Relaxed structures: I41/amd YSi2(001) on F-43m ZnS(110)

4 cells of YSi2(001) on 3 of ZnS(110), with [1-10] along [001]; the film is strained by +1.9% and −3.9% in the plane and +1.6% along its normal. The learned potential PET-MAD placed the film on the substrate, for up to three pairs of terminations. DFT then relaxed up to 6 Å on each side of the interface, with the rest of the substrate held and the rest of the film rigid, and the same atoms of each slab alone.

The interface (30 S, 32 Si, 16 Y and 30 Zn atoms), relaxed in r2SCAN+rVV10:
108
Lattice="0 5.3705 0 -11.3925 0 0 0 0 46.08" pbc="T T F"
S -7.597 4.121 6.879
S -3.799 4.121 6.879
S -0.002 4.121 6.879
Zn -9.497 3.067 7.444
Zn -5.699 3.067 7.444
Zn -1.902 3.067 7.444
Zn -11.391 5.366 8.819
Zn -7.593 5.366 8.819
Zn -3.796 5.366 8.819
S -9.493 1.343 8.921
S -5.695 1.343 8.921
S -1.898 1.343 8.921
Zn -9.493 2.696 10.827
Zn -5.695 2.696 10.827
Zn -1.898 2.696 10.827
S -11.391 4.047 10.778
S -7.594 4.047 10.778
S -3.796 4.047 10.778
Zn -7.595 0 12.697
Zn -3.797 0 12.697
Zn 0 0 12.697
S -9.494 1.343 12.697
S -5.696 1.343 12.697
S -1.899 1.343 12.697
Zn -9.494 2.685 14.596
Zn -5.696 2.685 14.596
Zn -1.899 2.685 14.596
S -7.595 4.028 14.596
S -3.797 4.028 14.596
S 0 4.028 14.596
Zn -7.595 0 16.495
Zn -3.797 0 16.495
Zn 0 0 16.495
S -9.494 1.343 16.495
S -5.696 1.343 16.495
S -1.899 1.343 16.495
Zn -9.494 2.685 18.394
Zn -5.696 2.685 18.394
Zn -1.899 2.685 18.394
S -7.595 4.028 18.394
S -3.797 4.028 18.394
S 0 4.028 18.394
Zn -3.797 0.004 20.291
S -9.492 1.327 20.274
S -5.702 1.334 20.274
S -1.89 1.332 20.272
Zn -11.39 5.359 20.317
Zn -7.594 5.358 20.321
Zn -9.491 2.707 22.122
Zn -5.732 2.715 22.14
Zn -1.857 2.715 22.134
S -11.372 4.043 22.243
S -7.61 4.042 22.249
S -3.793 3.98 22.16
S -5.709 1.175 23.88
S -1.871 1.189 23.888
S -9.491 1.463 24.045
Zn -3.786 5.246 24.102
Zn -7.819 5.249 24.29
Zn -11.177 5.261 24.278
Si -9.52 3.99 25.847
Si -6.49 1.486 25.988
Si -1.112 1.48 26.017
Si -3.812 3.944 26.146
Y -9.512 1.397 26.897
Y -6.68 4.106 27.254
Y -0.932 4.104 27.269
Y -3.803 1.368 27.408
Si -9.496 4.104 28.179
Si -6.691 1.407 28.378
Si -0.904 1.407 28.397
Si -3.802 4.082 28.455
Si -8.155 0.066 29.613
Si -10.839 2.778 29.607
Si -2.338 0.075 29.69
Si -5.278 2.741 29.679
Y -10.902 0.071 30.865
Y -5.259 0.076 30.875
Y -8.09 2.761 30.859
Y -2.347 2.751 30.886
Si -8.072 0.069 32.05
Si -2.376 0.069 32.05
Si -10.92 2.755 32.05
Si -5.224 2.755 32.05
Si -9.49 1.419 33.336
Si -3.793 1.419 33.336
Si -6.641 4.104 33.336
Si -0.945 4.104 33.336
Y -6.644 1.419 34.465
Y -0.948 1.419 34.465
Y -9.492 4.104 34.465
Y -3.796 4.104 34.465
Si -9.49 1.419 35.666
Si -3.794 1.419 35.666
Si -6.642 4.104 35.666
Si -0.946 4.104 35.666
Si -10.919 0.078 36.938
Si -5.223 0.078 36.938
Si -8.071 2.763 36.938
Si -2.375 2.763 36.938
Y -8.068 0.073 38.121
Y -2.371 0.073 38.121
Y -10.916 2.759 38.121
Y -5.219 2.759 38.121
Si -10.92 0.07 39.234
Si -5.224 0.07 39.234
Si -8.072 2.756 39.234
Si -2.376 2.756 39.234

The strained slab of I41/amd YSi2(001) alone (32 Si and 16 Y atoms), relaxed in r2SCAN+rVV10:
48
Lattice="0 5.3705 0 -11.3925 0 0 0 0 26.88" pbc="T T F"
Si -6.647 1.421 6.921
Si -0.951 1.42 6.921
Si -9.495 4.106 6.921
Si -3.799 4.106 6.921
Y -9.495 1.422 8.062
Y -3.799 1.422 8.062
Y -6.647 4.107 8.062
Y -0.951 4.107 8.062
Si -6.648 1.424 9.206
Si -0.952 1.423 9.206
Si -9.497 4.109 9.206
Si -3.8 4.109 9.206
Si -8.068 0.077 10.463
Si -2.372 0.077 10.463
Si -10.916 2.762 10.463
Si -5.22 2.762 10.463
Y -10.916 0.077 11.654
Y -5.22 0.077 11.654
Y -8.068 2.763 11.654
Y -2.372 2.763 11.654
Si -8.07 0.076 12.792
Si -2.373 0.076 12.792
Si -10.918 2.761 12.792
Si -5.221 2.761 12.792
Si -9.487 1.426 14.078
Si -3.791 1.426 14.078
Si -6.639 4.111 14.078
Si -0.943 4.111 14.078
Y -6.642 1.426 15.207
Y -0.945 1.426 15.207
Y -9.49 4.111 15.207
Y -3.794 4.111 15.207
Si -9.488 1.425 16.407
Si -3.792 1.425 16.407
Si -6.64 4.11 16.407
Si -0.943 4.11 16.407
Si -10.917 0.084 17.68
Si -5.22 0.084 17.68
Si -8.069 2.77 17.68
Si -2.372 2.77 17.68
Y -8.065 0.08 18.863
Y -2.369 0.08 18.863
Y -10.913 2.765 18.863
Y -5.217 2.765 18.863
Si -10.918 0.077 19.976
Si -5.221 0.077 19.976
Si -8.07 2.763 19.976
Si -2.373 2.763 19.976
